Relaxed structures: P6422 TaSi2(0001) on P-1 In4Sn3O12(001)

4 cells of TaSi2(0001) on 2 of In4Sn3O12(001), with [1-100] along [110]; the film is strained by −0.3% and −2.6% in the plane and +0.8% along its normal. The learned potential PET-MAD placed the film on the substrate, for up to three pairs of terminations. DFT then relaxed up to 6 Å on each side of the interface, with the rest of the substrate held and the rest of the film rigid, and the same atoms of each slab alone.

The interface (32 In, 96 O, 48 Si, 24 Sn and 24 Ta atoms), relaxed in r2SCAN+rVV10:
224
Lattice="5.1666 6.1835 0 -7.1886 6.1835 0 0 0 50.4" pbc="T T F"
O -1.73 5.146 7.16
O -2.741 11.33 7.16
O -5.382 6.696 7.416
O 0.795 6.696 7.416
In -3.459 5.996 7.548
In 2.718 5.996 7.548
O -2.271 2.102 7.961
O -3.282 8.286 7.961
Sn 1.921 2.302 8.336
Sn 0.911 8.485 8.336
O -4.709 4.237 8.487
O 1.469 4.237 8.487
In -0.516 5.463 8.778
In -1.526 11.647 8.778
O 0.368 1.51 9.357
O -0.643 7.693 9.357
O -2.88 6.157 9.63
O 3.297 6.157 9.63
Sn -1.524 1.959 9.875
Sn -2.535 8.143 9.875
O -1.188 3.924 10.229
O -2.199 10.108 10.229
O -4.518 8.646 10.336
O 1.659 8.647 10.336
In -3.836 4.613 10.631
In 2.342 4.613 10.631
O -5.666 5.729 10.846
O 0.511 5.729 10.846
In -5.874 7.653 11.698
In 0.303 7.653 11.698
O -0.84 1.75 11.808
O -1.851 7.933 11.808
Sn -0.62 4.428 12.17
Sn -1.631 10.612 12.17
O 1.222 3.585 12.336
O -2.617 5.096 12.29
O 3.561 5.096 12.29
O 0.211 9.768 12.336
O -6.664 6.21 13.334
O -0.486 6.21 13.334
O -4.326 7.721 13.288
O 1.852 7.721 13.288
Sn -2.494 6.873 13.435
Sn 3.684 6.873 13.435
O -1.253 3.447 13.881
In -3.426 3.617 13.945
In 2.752 3.617 13.945
O -2.264 9.631 13.881
O -3.649 5.559 14.715
O 2.529 5.559 14.715
In -5.51 6.755 15.027
In 0.668 6.755 15.027
O 1.407 2.712 15.292
O 0.396 8.895 15.292
O -0.872 1.214 15.362
O -1.883 7.397 15.362
Sn -0.503 3.192 15.802
Sn -1.514 9.376 15.802
O -0.277 5.202 16.18
O -1.288 11.385 16.18
O -2.438 3.563 16.427
O -3.449 9.746 16.427
In -2.633 5.768 16.615
In 3.544 5.768 16.615
O -4.476 7.008 16.935
O 1.701 7.008 16.935
O 0.315 2.927 17.687
Sn -4.785 8.856 17.741
Sn 1.392 8.856 17.741
O -0.696 9.111 17.687
In -5.759 5.586 18.223
In 0.419 5.586 18.223
O -3.869 4.69 18.4
O 2.308 4.69 18.4
O -1.661 6.209 18.404
O 4.517 6.209 18.404
O -2.318 2.848 19.301
O -5.538 7.512 19.297
O 0.64 7.512 19.297
O -3.329 9.031 19.301
In -0.429 1.951 19.478
In -1.44 8.135 19.478
O -0.325 4.611 20.014
Sn -2.413 4.865 19.961
Sn 3.765 4.865 19.961
O -1.336 10.794 20.014
O -2.722 6.713 20.767
O 3.455 6.713 20.767
In -4.565 7.953 21.086
In 1.612 7.953 21.086
O -3.75 3.975 21.275
O 2.428 3.975 21.275
O 0.267 2.336 21.521
O -0.744 8.519 21.521
Sn 0.493 4.346 21.9
Sn -0.518 10.529 21.9
O -5.316 6.324 22.34
O 0.862 6.324 22.34
O -1.417 4.826 22.409
O -2.428 11.009 22.409
In -0.678 0.782 22.674
In -1.689 6.966 22.674
O -3.55 8.162 22.986
O 2.628 8.162 22.986
In -2.761 3.92 23.757
O 1.243 4.09 23.82
In -3.773 10.104 23.757
O 0.232 10.274 23.82
Sn -4.705 6.848 24.266
Sn 1.473 6.848 24.266
O 0.477 1.328 24.368
O -2.873 6 24.414
O 3.305 6 24.414
O -0.534 7.511 24.368
O -4.592 8.632 25.378
O 1.598 8.647 25.427
O -2.246 10.163 25.404
Sn 0.58 3.115 25.499
O -1.271 4.035 25.456
Sn -0.398 9.307 25.516
O -5.287 5.814 25.942
O 0.849 5.912 26.008
In -1.343 6.075 26.039
In 4.849 6.066 26.016
O -0.565 1.823 26.735
O -1.511 7.98 26.814
In -3.429 9.188 27.006
In -2.42 3.01 27.081
O 1.261 3.641 27.41
O 3.495 5.175 27.486
O 0.261 9.834 27.508
O -2.68 5.241 27.815
Sn -4.661 5.648 27.913
Sn 1.59 5.583 27.931
O -4.48 7.68 28.146
O -6.598 6.051 28.24
O 1.723 7.643 28.315
O -0.249 5.939 28.589
In 0.52 2.055 28.692
In -0.511 8.207 28.748
O -1.292 3.181 28.859
O -2.436 9.369 28.873
Sn -2.607 11.265 29.59
Sn -1.599 5.05 29.809
O 2.488 5.241 29.956
In -3.701 8.056 30.06
In 2.583 8.156 30.125
O -4.717 6.018 30.196
O -0.69 0.875 30.336
O -1.687 7.197 30.28
O 1.321 2.862 30.575
O 0.002 9.143 30.784
Ta 2.51 4.954 31.994
Si -0.777 0.798 32.143
Ta -5.268 6.311 32.053
Si 0.738 9.952 32.138
Si 0.741 2.762 32.159
Ta -0.998 7.864 32.213
Si -2.044 10.689 32.211
Ta -1.836 3.426 32.403
Si -0.043 5.393 32.398
Si 1.649 7.383 32.47
Si -3.505 8.641 32.474
Si -2.773 5.872 32.562
Si -0.432 3.121 34.534
Si -3.187 3.528 34.531
Si 3.903 4.678 34.451
Si 1.283 5.074 34.491
Si -4.107 6.196 34.532
Si -6.725 6.628 34.472
Si 0.338 7.765 34.538
Si -2.31 8.146 34.532
Ta -5.023 8.729 34.473
Ta -0.637 10.267 34.466
Ta -1.377 5.636 34.621
Ta 3.024 7.204 34.574
Ta -0.001 1.773 36.727
Si 1.676 3.839 36.714
Si -0.856 4.323 36.745
Ta -3.583 4.87 36.715
Si 3.523 5.87 36.721
Ta 0.8 6.407 36.706
Si -4.465 7.45 36.715
Si 2.453 8.488 36.727
Si -0.092 8.993 36.715
Ta -2.801 9.513 36.699
Si -1.146 11.584 36.69
Si -1.94 6.959 36.752
Si 0.843 2.858 38.92
Ta -1.788 3.322 38.926
Ta 2.592 4.868 38.926
Si -0.04 5.334 38.92
Si -2.751 5.95 38.92
Ta -5.383 6.413 38.926
Si 4.341 6.88 38.92
Si 1.629 7.496 38.92
Ta -1.002 7.959 38.926
Si -3.634 8.426 38.92
Si 0.746 9.972 38.92
Si -1.965 10.588 38.92
Si -0.423 3.117 41.096
Si -3.152 3.53 41.097
Si 1.229 5.076 41.097
Ta -1.395 5.64 41.109
Si -4.017 6.209 41.096
Si -6.746 6.622 41.097
Ta 2.986 7.186 41.109
Si 0.364 7.755 41.096
Si -2.366 8.168 41.097
Ta -4.989 8.732 41.109
Ta -0.609 10.278 41.109
Si -3.231 10.846 41.096
Ta 0.01 1.776 43.206
Ta -3.585 4.867 43.206
Ta 0.796 6.413 43.206
Ta -2.799 9.505 43.206
Si -2.656 2.359 43.317
Si 1.725 3.905 43.317
Si -0.914 4.293 43.314
Si -6.25 5.45 43.317
Si 3.466 5.839 43.314
Si -1.87 6.996 43.317
Si -4.508 7.385 43.314
Si -0.128 8.931 43.314

The strained slab of P6422 TaSi2(0001) alone (48 Si and 24 Ta atoms), relaxed in r2SCAN+rVV10:
72
Lattice="5.1666 6.1835 0 -7.1886 6.1835 0 0 0 24" pbc="T T F"
Si -0.839 0.891 6.413
Si 0.909 2.799 6.411
Si -4.434 3.984 6.412
Si -0.051 5.528 6.412
Si -2.683 5.888 6.411
Si 1.697 7.436 6.413
Si -3.647 8.622 6.411
Si -1.897 10.527 6.412
Ta -1.761 3.39 6.581
Ta 2.619 4.937 6.581
Ta -5.356 6.483 6.581
Ta -0.975 8.027 6.581
Si -0.39 3.197 8.676
Si -3.132 3.583 8.676
Si 1.248 5.129 8.676
Ta -1.368 5.709 8.719
Si -3.984 6.289 8.676
Si -6.726 6.675 8.676
Ta 3.013 7.255 8.72
Si 0.396 7.834 8.676
Si -2.346 8.221 8.676
Ta -4.962 8.801 8.719
Ta -0.582 10.347 8.719
Si -3.198 10.927 8.676
Ta 0.036 1.844 10.888
Si -2.677 2.385 10.891
Si 1.703 3.931 10.89
Si -0.845 4.395 10.891
Ta -3.558 4.936 10.888
Si -6.271 5.477 10.89
Si 3.536 5.941 10.891
Ta 0.822 6.482 10.888
Si -1.891 7.023 10.89
Si -4.439 7.487 10.891
Si -0.059 9.033 10.891
Ta -2.772 9.573 10.888
Si -0.798 0.764 13.096
Si 0.871 2.926 13.097
Ta -1.761 3.389 13.102
Si -4.393 3.856 13.096
Ta 2.62 4.935 13.102
Si -0.012 5.402 13.096
Si -2.724 6.018 13.097
Ta -5.355 6.481 13.102
Si 1.657 7.564 13.097
Ta -0.975 8.027 13.102
Si -3.606 8.493 13.096
Si -1.937 10.655 13.097
Si -0.395 3.185 15.273
Si -3.124 3.598 15.273
Si 1.256 5.144 15.273
Ta -1.367 5.708 15.285
Si -3.989 6.276 15.273
Si -6.718 6.69 15.273
Ta 3.013 7.254 15.285
Si 0.391 7.822 15.273
Si -2.338 8.236 15.273
Ta -4.962 8.8 15.285
Ta -0.581 10.346 15.285
Si -3.203 10.914 15.273
Ta 0.037 1.844 17.382
Ta -3.557 4.935 17.382
Ta 0.823 6.481 17.382
Ta -2.771 9.573 17.382
Si -2.628 2.426 17.493
Si 1.752 3.972 17.493
Si -0.886 4.361 17.49
Si -6.222 5.518 17.493
Si 3.494 5.906 17.49
Si -1.842 7.064 17.493
Si -4.481 7.452 17.49
Si -0.1 8.998 17.49

The interface (32 In, 96 O, 48 Si, 24 Sn and 24 Ta atoms), relaxed in r2SCAN+rVV10:
224
Lattice="5.1666 6.1835 0 -7.1886 6.1835 0 0 0 50.4" pbc="T T F"
O -3.081 6.325 6.77
O 3.097 6.325 6.77
Sn -1.984 1.909 7.515
Sn -2.995 8.092 7.515
O -4.879 8.782 7.543
O 1.298 8.782 7.543
O -1.381 3.777 7.665
O -2.392 9.961 7.665
In -3.779 4.721 7.946
In 2.399 4.721 7.946
O -5.621 5.727 8.325
O 0.556 5.727 8.325
O -0.847 1.602 9.15
In -5.889 7.658 9.109
In 0.289 7.658 9.109
O -1.858 7.786 9.15
Sn -0.599 4.452 9.507
Sn -1.61 10.636 9.507
O -2.618 5.099 9.675
O 3.56 5.099 9.675
O 1.194 3.542 9.77
O 0.183 9.726 9.77
O -4.294 7.723 10.627
O 1.884 7.723 10.627
O -6.665 6.222 10.736
O -0.487 6.222 10.736
Sn -2.489 6.831 10.862
Sn 3.688 6.831 10.862
O -1.264 3.483 11.26
In -3.429 3.615 11.316
In 2.749 3.615 11.316
O -2.275 9.666 11.26
O -3.661 5.556 12.11
O 2.516 5.557 12.11
In -5.51 6.755 12.415
In 0.668 6.755 12.415
O -0.872 1.214 12.749
O 1.407 2.712 12.68
O -1.883 7.397 12.749
O 0.396 8.895 12.68
Sn -0.503 3.192 13.189
Sn -1.514 9.376 13.189
O -0.277 5.202 13.568
O -1.288 11.385 13.568
O -2.438 3.563 13.814
O -3.449 9.746 13.814
In -2.633 5.768 14.003
In 3.544 5.768 14.003
O -4.476 7.008 14.322
O 1.701 7.008 14.322
O 0.315 2.927 15.075
Sn -4.785 8.856 15.129
Sn 1.392 8.856 15.129
O -0.696 9.111 15.075
In -5.759 5.586 15.611
In 0.419 5.586 15.611
O -3.869 4.69 15.788
O 2.308 4.69 15.788
O -1.661 6.209 15.792
O 4.517 6.209 15.792
O -2.318 2.848 16.689
O -5.538 7.512 16.685
O 0.64 7.512 16.685
O -3.329 9.031 16.689
In -0.429 1.951 16.866
In -1.44 8.135 16.866
Sn -2.413 4.865 17.348
Sn 3.765 4.865 17.348
O -0.325 4.611 17.402
O -1.336 10.794 17.402
O -2.722 6.713 18.155
O 3.455 6.713 18.155
In -4.565 7.953 18.474
In 1.612 7.953 18.474
O -3.75 3.975 18.663
O 2.428 3.975 18.663
O 0.267 2.336 18.909
O -0.744 8.519 18.909
Sn 0.493 4.346 19.288
Sn -0.518 10.529 19.288
O -5.316 6.324 19.728
O 0.862 6.324 19.728
O -1.417 4.826 19.797
O -2.428 11.009 19.797
In -0.678 0.782 20.062
In -1.689 6.966 20.062
O -3.55 8.162 20.374
O 2.628 8.162 20.374
In -2.761 3.92 21.144
In -3.773 10.104 21.144
O 1.243 4.09 21.208
O 0.232 10.274 21.208
Sn -4.705 6.848 21.654
Sn 1.473 6.848 21.654
O 0.477 1.328 21.756
O -2.873 6 21.802
O 3.305 6 21.802
O -0.534 7.511 21.756
O -1.232 3.953 22.753
O -4.581 8.625 22.799
O 1.596 8.625 22.799
O -2.243 10.136 22.753
Sn 0.6 3.104 22.901
Sn -0.411 9.287 22.901
O -5.347 5.862 23.347
O 0.83 5.862 23.347
In -1.343 6.032 23.411
In 4.834 6.032 23.411
O -0.555 1.79 24.181
O -1.566 7.974 24.181
In -2.416 2.986 24.493
In -3.427 9.17 24.493
O 1.211 3.628 24.827
O -2.688 5.126 24.758
O 3.49 5.126 24.758
O 0.2 9.812 24.827
Sn -4.621 5.623 25.235
Sn 1.586 5.62 25.243
O -4.387 7.626 25.679
O 1.77 7.629 25.688
O -0.343 5.974 25.888
O -6.535 6.025 25.962
In 0.462 2.036 26.085
In -0.546 8.199 26.07
O -1.424 3.164 26.438
O -2.424 9.413 26.45
Sn -1.747 5.051 27.066
O -3.798 5.255 27.052
O 2.425 5.36 27.121
Sn -2.714 11.281 27.21
In -3.715 7.992 27.732
O -1.832 7.032 27.83
In 2.432 7.916 27.781
O 1.375 2.552 27.908
O 0.318 8.635 27.932
O -0.802 0.902 28.077
O -0.377 5.032 28.699
O -2.652 3.701 28.805
O -1.363 11.314 28.833
In -4.553 4.541 28.87
O -3.556 9.901 28.855
In 1.672 4.537 28.954
O -4.479 6.747 29.347
Sn -0.348 7.153 29.282
Sn 0.808 1.205 29.418
O 1.611 6.693 29.454
In -1.401 4.063 30.38
O -0.436 8.829 30.491
In -2.319 10.218 30.454
O 1.133 3.116 30.582
O -1.637 6.367 30.693
O 0.115 0.559 31.238
Si -0.169 8.909 32.203
Ta 1.476 3.308 32.565
Ta -2.061 6.406 32.581
Si -0.453 1.273 32.68
Si -3.844 4.485 32.722
Si 3.082 5.43 32.735
Si -3.111 8.93 32.741
Si 0.627 5.83 32.773
Si -4.663 6.91 32.804
Si -1.101 3.732 32.861
Ta 2.193 7.98 32.887
Ta -1.363 11.176 32.88
Si -5.104 4.674 34.932
Si -0.762 6.246 34.886
Si -3.44 6.657 34.947
Ta -6.144 7.203 34.936
Ta -1.697 8.773 34.885
Si -4.374 9.301 34.929
Si -1.589 1.594 34.995
Si 0.183 3.539 34.982
Ta -2.491 4.137 34.981
Si 0.896 8.179 34.994
Si -2.745 11.269 34.964
Ta 1.845 5.645 35.056
Ta -0.317 4.898 37.146
Si -5.575 5.909 37.139
Si -1.212 7.46 37.135
Ta -3.915 7.983 37.145
Si -2.236 10.052 37.128
Si 0.565 2.323 37.16
Si -1.977 2.818 37.162
Si 2.418 4.341 37.184
Si -3.04 5.442 37.165
Ta 4.065 6.436 37.162
Si 1.325 6.991 37.172
Ta 0.467 9.54 37.16
Si -0.271 1.338 39.362
Ta 1.478 3.347 39.367
Si -1.154 3.814 39.361
Si -3.866 4.43 39.362
Si 3.226 5.36 39.361
Si 0.515 5.976 39.362
Ta -2.117 6.439 39.367
Si -4.748 6.905 39.361
Ta 2.264 7.985 39.367
Si -0.368 8.451 39.361
Si -3.08 9.067 39.362
Ta -1.331 11.077 39.367
Si -1.537 1.597 41.538
Si 0.114 3.556 41.538
Si -5.131 4.688 41.538
Si -0.751 6.234 41.538
Si -3.48 6.648 41.538
Si 0.9 8.193 41.538
Si -4.345 9.326 41.538
Si -2.694 11.285 41.538
Ta -2.509 4.12 41.55
Ta 1.871 5.666 41.55
Ta -6.104 7.212 41.55
Ta -1.723 8.758 41.55
Ta -0.319 4.893 43.647
Ta 4.062 6.439 43.647
Ta -3.913 7.985 43.647
Ta 0.467 9.531 43.647
Si 0.61 2.384 43.758
Si -2.029 2.772 43.755
Si 2.352 4.318 43.755
Si -2.984 5.476 43.758
Si -5.623 5.864 43.755
Si 1.397 7.022 43.758
Si -1.242 7.41 43.755
Si -2.198 10.114 43.758
